Relaxed structures from a DFT study of Al on La's site in La2O3 (P-3m1)

They can include metastable forms and reference structures, such as a clean host or a free molecule. Learned potentials proposed many of the starting structures, and made any amorphous part.

The perfect supercell (48 La and 72 O atoms), relaxed in HSE06:
120
Lattice="0 13.5758 0 11.757 -6.7879 0 0 -6.7879 -12.2783" pbc="T T T"
O 5.878 -7.919 -11.385
O 9.797 -7.919 -11.385
O 0 -4.525 -11.386
O 3.919 -4.525 -11.386
O 7.838 -4.525 -11.385
O 1.959 -1.131 -11.386
O 5.878 -1.131 -11.386
O 9.797 -1.131 -11.385
O 0 2.263 -11.385
O 3.919 2.263 -11.386
O 7.838 2.263 -11.385
O 1.959 5.657 -11.386
La 7.838 -9.051 -10.727
La 1.96 -5.656 -10.727
La 5.878 -5.656 -10.727
La 9.797 -5.657 -10.727
La 0 -2.263 -10.727
La 3.919 -2.262 -10.728
La 7.838 -2.262 -10.727
La 1.96 1.131 -10.728
La 5.878 1.131 -10.728
La 9.798 1.131 -10.727
La 0 4.525 -10.727
La 3.919 4.525 -10.728
O 9.797 -10.182 -9.208
O 3.919 -6.788 -9.209
O 7.838 -6.788 -9.208
O 1.959 -3.394 -9.209
O 5.878 -3.394 -9.209
O 9.798 -3.394 -9.208
O 0 0 -9.209
O 3.919 0 -9.209
O 7.838 0 -9.208
O 1.96 3.394 -9.209
O 5.878 3.394 -9.209
O 0 6.788 -9.208
La 9.797 -7.919 -7.69
La 3.919 -4.525 -7.69
La 7.838 -4.525 -7.69
La 1.959 -1.131 -7.69
La 5.878 -1.131 -7.69
La 9.797 -1.131 -7.69
La 0 2.263 -7.69
La 3.919 2.263 -7.69
La 7.838 2.263 -7.69
La 1.959 5.657 -7.69
La 5.878 5.657 -7.69
La 0 9.051 -7.69
O 5.878 -5.657 -7.032
O 9.797 -5.657 -7.031
O 0 -2.263 -7.031
O 3.919 -2.262 -7.032
O 7.838 -2.263 -7.031
O 1.959 1.131 -7.031
O 5.878 1.131 -7.032
O 9.797 1.131 -7.031
O 0 4.525 -7.032
O 3.919 4.525 -7.032
O 7.838 4.525 -7.032
O 1.959 7.919 -7.032
O 9.797 -7.919 -5.246
O 3.919 -4.525 -5.246
O 7.838 -4.525 -5.246
O 1.959 -1.131 -5.246
O 5.878 -1.131 -5.246
O 9.797 -1.131 -5.246
O 0 2.263 -5.246
O 3.919 2.263 -5.246
O 7.838 2.263 -5.246
O 1.959 5.657 -5.246
O 5.878 5.657 -5.247
O 0 9.051 -5.246
La 5.878 -5.657 -4.588
La 9.797 -5.657 -4.588
La 0 -2.263 -4.588
La 3.919 -2.262 -4.588
La 7.838 -2.263 -4.588
La 1.959 1.132 -4.588
La 5.878 1.131 -4.588
La 9.797 1.131 -4.588
La 0 4.525 -4.588
La 3.919 4.525 -4.588
La 7.838 4.525 -4.588
La 1.959 7.919 -4.588
O 5.878 -3.394 -3.069
O 9.797 -3.394 -3.069
O 0 0 -3.069
O 3.919 0 -3.069
O 7.838 0 -3.069
O 1.959 3.394 -3.069
O 5.878 3.394 -3.07
O 9.797 3.394 -3.069
O 0 6.788 -3.069
O 3.919 6.788 -3.07
O 7.838 6.788 -3.069
O 1.959 10.182 -3.07
La 7.838 -4.525 -1.55
La 1.959 -1.131 -1.55
La 5.878 -1.131 -1.55
La 9.797 -1.131 -1.55
La 0 2.263 -1.55
La 3.919 2.263 -1.55
La 7.838 2.263 -1.55
La 1.959 5.657 -1.55
La 5.878 5.657 -1.55
La 9.797 5.657 -1.55
La 0 9.051 -1.55
La 3.919 9.051 -1.55
O 9.797 -5.657 -0.892
O 3.919 -2.263 -0.892
O 7.838 -2.263 -0.892
O 1.96 1.131 -0.892
O 5.879 1.131 -0.892
O 9.798 1.131 -0.892
O 0 4.525 -0.892
O 3.919 4.525 -0.892
O 7.838 4.525 -0.892
O 1.96 7.919 -0.893
O 5.878 7.919 -0.892
O 0 11.313 -0.892

A periodic cell (1 Al, 47 La and 72 O atoms, charge +1, net moment 1 μB), relaxed in HSE06:
120
Lattice="0 13.5758 0 11.757 -6.7879 0 0 -6.7879 -12.2783" pbc="T T T"
Al 5.879 -5.624 -11.536
O 9.809 -7.931 -11.424
O 0.041 -4.547 -11.367
O 11.717 -4.546 -11.367
O 1.972 -1.139 -11.388
O 5.879 -1.129 -11.392
O 9.786 -1.139 -11.388
O 3.914 2.317 -11.358
O 7.844 2.317 -11.358
O 1.949 5.645 -11.423
O 5.879 -7.406 -11.311
O 4.361 -4.707 -11.261
O 7.397 -4.708 -11.262
La 3.916 -2.283 -10.758
La 7.842 -2.284 -10.759
La 11.751 -9.057 -10.739
La 7.799 -8.927 -10.719
La 2.069 -5.679 -10.705
La 9.69 -5.679 -10.705
La 1.948 1.147 -10.733
La 9.81 1.147 -10.733
La 5.879 1.155 -10.741
La 0.007 4.519 -10.739
La 3.959 4.649 -10.719
O 2.095 -3.471 -9.305
O 9.662 -3.471 -9.305
O 5.879 3.594 -9.301
O 9.813 -10.187 -9.188
O 0.008 -0.023 -9.198
O 3.943 -0.023 -9.224
O 7.815 -0.022 -9.224
O 11.75 -0.023 -9.198
O 1.945 3.389 -9.187
O 3.596 -6.922 -9.08
O 8.162 -6.922 -9.081
O 5.879 -3.256 -9.123
La 9.835 -7.927 -7.678
La 3.878 -4.606 -7.717
La 7.879 -4.606 -7.717
La 1.995 -1.143 -7.713
La 9.762 -1.143 -7.714
La 5.878 -1.027 -7.687
La 0.012 2.23 -7.688
La 11.746 2.23 -7.688
La 3.877 2.313 -7.709
La 7.881 2.313 -7.709
La 1.923 5.649 -7.678
La 5.879 5.676 -7.735
O 5.879 -5.651 -7.088
O 3.963 -2.302 -7.083
O 7.794 -2.302 -7.083
O 5.879 1.205 -7.086
O 9.834 -5.645 -6.971
O 0.08 -2.315 -7.04
O 11.677 -2.315 -7.04
O 1.975 1.121 -7.046
O 9.783 1.121 -7.047
O 3.929 4.525 -7.009
O 7.828 4.525 -7.01
O 1.923 7.931 -6.971
O 3.915 -4.555 -5.258
O 7.843 -4.555 -5.258
O 1.987 -1.142 -5.281
O 5.879 -1.077 -5.28
O 9.77 -1.142 -5.281
O 3.913 2.275 -5.251
O 7.844 2.275 -5.251
O 5.879 5.69 -5.28
O 9.839 -7.926 -5.192
O 0.018 2.253 -5.216
O 11.74 2.253 -5.216
O 1.919 5.65 -5.192
La 5.879 -5.656 -4.6
La 9.806 -5.653 -4.569
La 0.042 -2.28 -4.596
La 3.932 -2.286 -4.638
La 7.826 -2.286 -4.638
La 11.716 -2.279 -4.596
La 1.972 1.111 -4.601
La 9.786 1.111 -4.601
La 5.879 1.172 -4.634
La 3.927 4.556 -4.613
La 7.831 4.556 -4.613
La 1.952 7.923 -4.569
O 9.748 -3.359 -3.066
O 5.879 -3.336 -3.103
O 3.909 0.011 -3.09
O 7.848 0.012 -3.09
O 5.879 3.444 -3.101
O 2.01 10.217 -3.065
O 0.08 0.006 -3.011
O 11.678 0.005 -3.011
O 1.992 3.358 -3.019
O 9.766 3.358 -3.019
O 3.943 6.765 -3.039
O 7.815 6.765 -3.04
La 5.879 -1.116 -1.672
La 3.9 2.295 -1.671
La 7.859 2.294 -1.671
La 1.971 -1.125 -1.553
La 9.787 -1.125 -1.553
La 1.954 5.657 -1.55
La 5.879 5.674 -1.551
La 9.804 5.657 -1.55
La 7.848 -4.49 -1.518
La 0.047 2.246 -1.518
La 11.711 2.246 -1.519
La 3.91 9.086 -1.518
O 5.879 1.166 -1.063
O 9.803 -5.645 -0.893
O 3.998 -2.214 -0.856
O 7.76 -2.213 -0.856
O 0.002 4.514 -0.895
O 3.906 4.483 -0.862
O 7.853 4.483 -0.862
O 1.955 7.93 -0.893
O 5.879 7.945 -0.88
O -0.001 11.302 -0.895
O 2.054 1.171 -0.834
O 9.705 1.171 -0.835

A periodic cell (1 Al, 47 La and 72 O atoms), relaxed in HSE06:
120
Lattice="0 13.5758 0 11.757 -6.7879 0 0 -6.7879 -12.2783" pbc="T T T"
Al 1.96 -5.649 -11.604
O 5.905 -7.935 -11.437
O 9.835 -7.944 -11.371
O 0.421 -4.76 -11.371
O 3.5 -4.76 -11.371
O 7.801 -4.553 -11.364
O 5.842 -1.156 -11.37
O 1.96 -1.091 -11.448
O 9.772 -1.147 -11.437
O 7.877 2.235 -11.364
O 0 2.315 -11.374
O 3.921 2.315 -11.374
O 1.96 6.15 -11.373
La 7.851 -9.062 -10.744
La 5.763 -5.687 -10.723
La 9.803 -5.657 -10.73
La 0.088 -2.341 -10.731
La 3.833 -2.341 -10.731
La 7.827 -2.275 -10.744
La 5.874 1.131 -10.73
La 9.914 1.101 -10.723
La 1.96 1.156 -10.745
La 0.035 4.644 -10.732
La 3.886 4.644 -10.732
O 9.969 -10.283 -9.309
O 5.708 -3.496 -9.309
O 1.96 3.608 -9.326
O 7.84 -6.81 -9.194
O 9.79 -3.396 -9.202
O 0.013 0.021 -9.212
O 3.908 0.021 -9.212
O 7.838 -0.022 -9.194
O 5.887 3.392 -9.202
O 4.223 -6.953 -9.122
O 1.96 -3.023 -9.14
O 11.454 -0.165 -9.122
La 1.96 5.685 -7.752
La 9.817 -7.912 -7.711
La 7.829 -4.56 -7.7
La 3.918 -4.529 -7.737
La 11.722 -4.496 -7.71
La 1.96 -1.11 -7.706
La 5.861 -1.125 -7.711
La 9.781 -1.135 -7.696
La 7.849 2.228 -7.7
La 3.956 2.292 -7.71
La 5.897 5.653 -7.696
La 0.003 9.047 -7.737
O 7.773 -2.315 -7.058
O 1.96 1.23 -7.068
O 7.905 4.473 -7.058
O 1.96 7.939 -7.102
O 11.735 -9.058 -7.015
O 9.795 -5.658 -7.044
O 5.879 -5.632 -6.996
O 3.943 -2.27 -7.016
O 5.882 1.13 -7.044
O 9.799 1.156 -6.996
O 0.023 4.52 -7.015
O 3.897 4.52 -7.015
O 9.782 -7.918 -5.268
O 3.91 -4.535 -5.253
O 5.896 -1.13 -5.268
O 1.96 5.704 -5.289
O 0.01 9.04 -5.253
O 7.836 -4.537 -5.233
O 11.74 -4.52 -5.245
O 1.96 -1.099 -5.226
O 9.771 -1.135 -5.218
O 3.938 2.268 -5.245
O 7.841 2.251 -5.233
O 5.906 5.653 -5.218
La 1.96 1.168 -4.654
La 11.743 -9.05 -4.622
La 5.869 -5.654 -4.589
La 9.791 -5.673 -4.599
La 3.934 -2.262 -4.622
La 7.824 -2.281 -4.601
La 5.887 1.115 -4.599
La 9.809 1.135 -4.589
La 7.853 4.507 -4.601
La 0.019 4.551 -4.623
La 3.902 4.551 -4.623
La 1.96 7.934 -4.608
O 11.7 -6.797 -3.101
O 5.855 -3.37 -3.057
O 3.978 -0.009 -3.101
O 9.822 3.418 -3.057
O 1.96 3.453 -3.144
O 1.96 10.216 -3.067
O 9.811 -3.423 -3.039
O 7.79 0.006 -3.015
O 5.866 3.365 -3.039
O 0.017 6.767 -3.048
O 3.904 6.767 -3.048
O 7.888 6.794 -3.015
La 11.727 -4.509 -1.682
La 1.96 -1.146 -1.695
La 3.95 2.278 -1.682
La 5.885 -1.128 -1.563
La 1.96 5.674 -1.568
La 9.793 5.659 -1.563
La 7.863 -4.547 -1.522
La 9.815 -1.143 -1.529
La 7.814 2.241 -1.522
La 11.754 2.293 -1.528
La 5.863 5.645 -1.529
La 3.924 9.081 -1.528
O 1.96 1.141 -1.138
O 9.866 -5.624 -0.859
O 7.856 -2.279 -0.89
O 3.855 -2.217 -0.876
O 9.802 1.131 -0.883
O 5.812 1.164 -0.858
O 0.008 4.461 -0.879
O 3.912 4.461 -0.879
O 7.822 4.509 -0.891
O 5.875 7.918 -0.883
O 1.96 7.951 -0.897
O 0.065 11.359 -0.876

The perfect supercell (48 La and 72 O atoms), relaxed in DD-r2SCAN (22.5% exact exchange):
120
Lattice="0 13.59 0 11.7693 -6.795 0 0 -6.795 -12.2225" pbc="T T T"
O 5.884 -7.927 -11.329
O 9.808 -7.927 -11.329
O 0 -4.53 -11.329
O 3.923 -4.53 -11.329
O 7.846 -4.53 -11.329
O 1.961 -1.133 -11.33
O 5.884 -1.132 -11.329
O 9.808 -1.132 -11.329
O 0 2.265 -11.33
O 3.923 2.265 -11.329
O 7.846 2.265 -11.329
O 1.961 5.662 -11.329
La 7.846 -9.06 -10.673
La 1.961 -5.663 -10.673
La 5.885 -5.662 -10.673
La 9.808 -5.662 -10.673
La 0 -2.265 -10.673
La 3.923 -2.265 -10.673
La 7.846 -2.265 -10.673
La 1.962 1.133 -10.673
La 5.885 1.133 -10.673
La 9.808 1.133 -10.673
La 0 4.53 -10.673
La 3.923 4.53 -10.673
O 9.808 -10.193 -9.167
O 3.923 -6.795 -9.167
O 7.846 -6.795 -9.167
O 1.961 -3.397 -9.166
O 5.884 -3.397 -9.167
O 9.808 -3.397 -9.167
O 0 0 -9.167
O 3.923 0 -9.167
O 7.846 0 -9.167
O 1.962 3.397 -9.167
O 5.884 3.398 -9.167
O 0 6.795 -9.167
La 9.808 -7.927 -7.661
La 3.923 -4.53 -7.66
La 7.846 -4.53 -7.66
La 1.961 -1.133 -7.66
La 5.885 -1.132 -7.66
La 9.808 -1.132 -7.66
La 0 2.265 -7.66
La 3.923 2.265 -7.66
La 7.846 2.265 -7.661
La 1.962 5.663 -7.66
La 5.885 5.663 -7.66
La 0 9.06 -7.66
O 5.884 -5.663 -7.004
O 9.808 -5.663 -7.004
O 0 -2.265 -7.004
O 3.923 -2.265 -7.004
O 7.846 -2.265 -7.004
O 1.961 1.132 -7.004
O 5.885 1.132 -7.004
O 9.808 1.132 -7.004
O 0 4.53 -7.004
O 3.923 4.53 -7.004
O 7.846 4.53 -7.004
O 1.962 7.928 -7.004
O 9.808 -7.927 -5.218
O 3.923 -4.53 -5.218
O 7.846 -4.53 -5.218
O 1.961 -1.132 -5.218
O 5.885 -1.132 -5.218
O 9.808 -1.132 -5.218
O 0 2.265 -5.218
O 3.923 2.265 -5.218
O 7.846 2.265 -5.219
O 1.961 5.663 -5.218
O 5.885 5.663 -5.218
O 0 9.06 -5.218
La 5.884 -5.662 -4.562
La 9.808 -5.663 -4.562
La 0 -2.265 -4.562
La 3.923 -2.265 -4.562
La 7.846 -2.265 -4.562
La 1.961 1.133 -4.562
La 5.885 1.132 -4.562
La 9.808 1.133 -4.562
La 0 4.53 -4.562
La 3.923 4.53 -4.562
La 7.846 4.53 -4.562
La 1.961 7.928 -4.562
O 5.885 -3.397 -3.055
O 9.807 -3.397 -3.055
O 0 0 -3.055
O 3.923 0 -3.055
O 7.846 0 -3.055
O 1.961 3.397 -3.055
O 5.885 3.398 -3.056
O 9.807 3.397 -3.055
O -0.001 6.795 -3.055
O 3.923 6.795 -3.056
O 7.846 6.795 -3.056
O 1.961 10.193 -3.055
La 7.846 -4.53 -1.549
La 1.961 -1.133 -1.549
La 5.884 -1.132 -1.549
La 9.807 -1.132 -1.549
La 0 2.265 -1.549
La 3.923 2.265 -1.549
La 7.846 2.265 -1.549
La 1.961 5.663 -1.549
La 5.885 5.663 -1.549
La 9.808 5.663 -1.549
La 0 9.06 -1.549
La 3.923 9.06 -1.549
O 9.808 -5.663 -0.892
O 3.923 -2.265 -0.893
O 7.846 -2.265 -0.893
O 1.961 1.132 -0.893
O 5.885 1.133 -0.893
O 9.808 1.133 -0.892
O 0 4.53 -0.893
O 3.923 4.53 -0.893
O 7.846 4.53 -0.892
O 1.961 7.928 -0.893
O 5.885 7.928 -0.893
O 0 11.325 -0.893

A periodic cell (1 Al, 47 La and 72 O atoms, charge +1, net moment 1 μB), relaxed in DD-r2SCAN (22.5% exact exchange):
120
Lattice="0 13.59 0 11.7693 -6.795 0 0 -6.795 -12.2225" pbc="T T T"
Al 5.884 -5.63 -11.471
O 9.813 -7.934 -11.369
O 1.954 5.656 -11.369
O 0.039 -4.549 -11.311
O 11.729 -4.549 -11.312
O 1.973 -1.139 -11.329
O 5.884 -1.137 -11.33
O 9.795 -1.139 -11.329
O 3.917 2.319 -11.301
O 7.851 2.319 -11.301
O 5.884 -7.407 -11.248
O 4.371 -4.715 -11.198
O 7.397 -4.715 -11.199
La 11.759 -9.063 -10.681
La 7.808 -8.938 -10.663
La 2.066 -5.684 -10.653
La 9.702 -5.684 -10.652
La 3.916 -2.285 -10.702
La 7.852 -2.286 -10.702
La 1.949 1.149 -10.678
La 9.819 1.149 -10.678
La 5.884 1.157 -10.681
La 0.009 4.527 -10.681
La 3.959 4.652 -10.663
O 2.08 -3.468 -9.256
O 9.688 -3.468 -9.256
O 5.884 3.574 -9.251
O 9.816 -10.184 -9.154
O 11.764 -6.814 -9.163
O 3.946 -0.023 -9.184
O 7.822 -0.022 -9.184
O 1.951 3.407 -9.154
O 0.003 6.776 -9.163
O 5.884 -3.269 -9.08
O 3.617 -6.925 -9.029
O 8.151 -6.925 -9.029
La 3.883 -4.617 -7.689
La 7.885 -4.617 -7.689
La 1.996 -1.145 -7.685
La 9.771 -1.145 -7.685
La 5.884 -1.028 -7.656
La 0.006 2.236 -7.661
La 11.762 2.236 -7.661
La 3.886 2.317 -7.682
La 7.882 2.317 -7.682
La 5.884 5.692 -7.71
La 9.842 -7.936 -7.643
La 1.925 5.654 -7.643
O 3.968 -2.305 -7.059
O 7.8 -2.305 -7.059
O 5.884 1.204 -7.054
O 5.884 -5.653 -7.049
O 0.077 -2.313 -7.012
O 11.69 -2.313 -7.011
O 1.974 1.125 -7.026
O 9.793 1.125 -7.026
O 3.934 4.53 -6.981
O 7.833 4.529 -6.981
O 9.844 -5.65 -6.942
O 1.924 7.94 -6.942
O 1.989 -1.142 -5.254
O 9.778 -1.142 -5.254
O 9.845 -7.933 -5.163
O 3.916 -4.558 -5.229
O 7.852 -4.558 -5.229
O 5.884 -1.081 -5.248
O 0.016 2.257 -5.191
O 3.917 2.277 -5.221
O 7.851 2.277 -5.221
O 11.751 2.257 -5.191
O 1.922 5.657 -5.163
O 5.884 5.697 -5.249
La 5.884 -5.659 -4.569
La 0.038 -2.28 -4.567
La 3.934 -2.289 -4.613
La 7.834 -2.289 -4.613
La 11.73 -2.28 -4.567
La 1.97 1.115 -4.579
La 9.797 1.115 -4.579
La 5.884 1.171 -4.604
La 3.931 4.561 -4.586
La 7.837 4.561 -4.586
La 9.816 -5.658 -4.539
La 1.952 7.932 -4.539
O 5.884 -3.35 -3.083
O 3.915 0.011 -3.071
O 7.853 0.011 -3.071
O 5.884 3.444 -3.08
O 9.762 -3.363 -3.048
O 0.073 0.007 -3.003
O 11.694 0.007 -3.003
O 1.986 3.368 -3.01
O 9.782 3.368 -3.01
O 3.945 6.775 -3.021
O 7.823 6.775 -3.021
O 2.006 10.227 -3.048
La 5.884 -1.115 -1.663
La 3.906 2.295 -1.663
La 7.862 2.295 -1.663
La 1.975 -1.125 -1.551
La 9.793 -1.125 -1.551
La 7.852 -4.497 -1.517
La 0.043 2.253 -1.518
La 11.725 2.253 -1.518
La 1.954 5.664 -1.55
La 5.884 5.678 -1.544
La 9.814 5.664 -1.55
La 3.916 9.093 -1.517
O 5.884 1.167 -1.049
O 9.812 -5.651 -0.892
O 11.768 -2.272 -0.894
O 4.001 -2.216 -0.853
O 7.767 -2.216 -0.854
O 3.907 4.486 -0.859
O 7.861 4.486 -0.859
O 1.956 7.939 -0.892
O 5.884 7.949 -0.875
O 0 11.318 -0.894
O 2.054 1.175 -0.835
O 9.714 1.175 -0.835

A periodic cell (1 Al, 47 La and 72 O atoms), relaxed in DD-r2SCAN (22.5% exact exchange):
120
Lattice="0 13.59 0 11.7693 -6.795 0 0 -6.795 -12.2225" pbc="T T T"
Al 1.962 -5.656 -11.535
O 5.905 -7.939 -11.38
O 1.962 -1.101 -11.388
O 9.788 -1.144 -11.38
O 9.845 -7.951 -11.313
O 0.426 -4.769 -11.306
O 3.498 -4.769 -11.306
O 7.809 -4.556 -11.307
O 5.848 -1.156 -11.313
O 7.884 2.239 -11.307
O -0.001 2.316 -11.314
O 3.924 2.316 -11.314
O 1.962 6.161 -11.307
La 7.855 -9.069 -10.685
La 5.773 -5.691 -10.668
La 9.811 -5.662 -10.675
La 0.084 -2.341 -10.675
La 3.84 -2.341 -10.675
La 7.838 -2.274 -10.685
La 5.881 1.132 -10.675
La 9.92 1.104 -10.668
La 1.962 1.152 -10.683
La 0.032 4.645 -10.676
La 3.891 4.645 -10.676
O 9.959 -10.282 -9.259
O 5.734 -3.487 -9.259
O 1.962 3.585 -9.272
O 7.834 -6.813 -9.163
O 9.807 -3.386 -9.169
O 0.018 0.006 -9.175
O 3.906 0.006 -9.175
O 7.859 -0.018 -9.163
O 5.886 3.409 -9.169
O 4.207 -6.95 -9.067
O 1.962 -3.053 -9.08
O 11.486 -0.155 -9.067
La 9.828 -7.925 -7.683
La 7.831 -4.56 -7.673
La 3.912 -4.539 -7.711
La 11.74 -4.498 -7.682
La 1.962 -1.116 -7.668
La 5.864 -1.13 -7.683
La 9.793 -1.134 -7.66
La 7.862 2.235 -7.673
La 3.953 2.297 -7.682
La 1.962 5.698 -7.724
La 5.9 5.661 -7.66
La 0.012 9.051 -7.711
O 1.962 7.944 -7.056
O 11.745 -9.069 -6.985
O 9.805 -5.663 -7.026
O 5.884 -5.635 -6.968
O 3.948 -2.274 -6.985
O 7.783 -2.313 -7.03
O 5.888 1.132 -7.026
O 1.962 1.225 -7.037
O 9.808 1.16 -6.968
O 0.023 4.523 -6.985
O 3.9 4.523 -6.985
O 7.909 4.482 -7.03
O 1.962 5.706 -5.254
O 9.793 -7.924 -5.239
O 3.914 -4.541 -5.223
O 7.845 -4.539 -5.209
O 11.752 -4.526 -5.216
O 1.962 -1.105 -5.192
O 5.9 -1.129 -5.239
O 9.783 -1.134 -5.189
O 3.94 2.269 -5.216
O 7.848 2.256 -5.209
O 5.909 5.661 -5.189
O 0.009 9.049 -5.223
La 11.754 -9.064 -4.594
La 5.875 -5.657 -4.561
La 9.799 -5.676 -4.579
La 3.939 -2.269 -4.594
La 7.834 -2.281 -4.572
La 5.894 1.119 -4.579
La 9.818 1.138 -4.561
La 1.962 1.165 -4.622
La 7.859 4.514 -4.572
La 0.017 4.555 -4.595
La 3.907 4.555 -4.595
La 1.962 7.942 -4.575
O 11.719 -6.801 -3.081
O 3.974 -0.006 -3.081
O 1.962 3.447 -3.118
O 5.864 -3.375 -3.042
O 9.815 -3.421 -3.03
O 7.803 0.007 -3.005
O 5.877 3.374 -3.03
O 9.829 3.419 -3.042
O 0.014 6.776 -3.028
O 3.91 6.776 -3.028
O 7.89 6.802 -3.005
O 1.962 10.215 -3.05
La 11.744 -4.517 -1.674
La 1.962 -1.145 -1.687
La 3.949 2.278 -1.674
La 5.888 -1.128 -1.559
La 1.962 5.676 -1.562
La 9.805 5.667 -1.559
La 7.869 -4.548 -1.521
La 9.823 -1.143 -1.528
La 7.824 2.247 -1.521
La 11.768 2.291 -1.524
La 5.87 5.652 -1.528
La 3.925 9.086 -1.524
O 1.962 1.141 -1.12
O 9.875 -5.628 -0.858
O 7.86 -2.277 -0.889
O 3.858 -2.22 -0.874
O 9.811 1.133 -0.881
O 5.818 1.167 -0.858
O 0.006 4.463 -0.875
O 3.918 4.463 -0.875
O 7.833 4.518 -0.889
O 5.882 7.928 -0.88
O 1.962 7.953 -0.892
O 0.065 11.37 -0.874

The perfect supercell (48 La and 72 O atoms), relaxed in r2SCAN:
120
Lattice="0 13.632 0 11.8057 -6.816 0 0 -6.816 -12.2535" pbc="T T T"
O 5.903 -7.952 -11.358
O 9.838 -7.952 -11.358
O 0 -4.544 -11.359
O 3.935 -4.544 -11.358
O 7.87 -4.544 -11.358
O 1.968 -1.136 -11.358
O 5.903 -1.136 -11.358
O 9.838 -1.136 -11.358
O 0 2.272 -11.358
O 3.935 2.272 -11.358
O 7.87 2.272 -11.358
O 1.967 5.68 -11.358
La 7.87 -9.088 -10.698
La 1.967 -5.68 -10.698
La 5.903 -5.68 -10.698
La 9.838 -5.68 -10.698
La 0 -2.272 -10.698
La 3.935 -2.272 -10.698
La 7.87 -2.272 -10.698
La 1.968 1.136 -10.698
La 5.903 1.136 -10.698
La 9.838 1.136 -10.698
La 0 4.544 -10.698
La 3.935 4.544 -10.698
O 9.838 -10.224 -9.19
O 3.935 -6.816 -9.189
O 7.87 -6.816 -9.19
O 1.967 -3.408 -9.19
O 5.903 -3.408 -9.19
O 9.838 -3.408 -9.19
O 0 0 -9.19
O 3.935 0 -9.19
O 7.87 0 -9.19
O 1.968 3.408 -9.19
O 5.903 3.408 -9.19
O 0 6.816 -9.19
La 9.838 -7.952 -7.682
La 3.935 -4.544 -7.682
La 7.87 -4.544 -7.682
La 1.967 -1.136 -7.682
La 5.903 -1.136 -7.682
La 9.838 -1.136 -7.682
La 0 2.272 -7.682
La 3.935 2.272 -7.681
La 7.87 2.272 -7.682
La 1.968 5.68 -7.682
La 5.903 5.68 -7.682
La 0 9.088 -7.682
O 5.903 -5.68 -7.022
O 9.838 -5.68 -7.022
O 0 -2.272 -7.022
O 3.935 -2.272 -7.022
O 7.87 -2.272 -7.022
O 1.968 1.136 -7.022
O 5.903 1.136 -7.022
O 9.838 1.136 -7.022
O 0 4.544 -7.022
O 3.935 4.544 -7.021
O 7.87 4.544 -7.022
O 1.968 7.952 -7.022
O 9.838 -7.952 -5.231
O 3.935 -4.544 -5.231
O 7.87 -4.544 -5.232
O 1.968 -1.136 -5.232
O 5.903 -1.136 -5.232
O 9.838 -1.136 -5.231
O 0 2.272 -5.231
O 3.935 2.272 -5.231
O 7.87 2.272 -5.232
O 1.968 5.68 -5.231
O 5.903 5.68 -5.231
O 0 9.088 -5.232
La 5.903 -5.68 -4.571
La 9.838 -5.68 -4.572
La 0 -2.272 -4.571
La 3.935 -2.272 -4.571
La 7.87 -2.272 -4.571
La 1.967 1.136 -4.571
La 5.903 1.136 -4.571
La 9.838 1.136 -4.572
La 0 4.544 -4.571
La 3.935 4.544 -4.571
La 7.87 4.544 -4.572
La 1.967 7.952 -4.571
O 5.903 -3.408 -3.063
O 9.838 -3.408 -3.063
O 0 0 -3.063
O 3.936 0 -3.063
O 7.87 0 -3.063
O 1.967 3.408 -3.063
O 5.903 3.408 -3.063
O 9.838 3.408 -3.063
O 0 6.816 -3.063
O 3.935 6.816 -3.063
O 7.87 6.816 -3.063
O 1.967 10.224 -3.063
La 7.87 -4.544 -1.555
La 1.967 -1.136 -1.555
La 5.903 -1.136 -1.555
La 9.838 -1.136 -1.555
La 0 2.272 -1.555
La 3.935 2.272 -1.555
La 7.87 2.272 -1.555
La 1.967 5.68 -1.555
La 5.903 5.68 -1.555
La 9.838 5.68 -1.555
La 0 9.088 -1.555
La 3.935 9.088 -1.555
O 9.838 -5.68 -0.895
O 3.935 -2.272 -0.895
O 7.87 -2.272 -0.895
O 1.968 1.136 -0.895
O 5.903 1.136 -0.895
O 9.838 1.136 -0.895
O 0 4.544 -0.895
O 3.935 4.544 -0.895
O 7.87 4.544 -0.895
O 1.968 7.952 -0.895
O 5.903 7.952 -0.895
O 0 11.36 -0.895
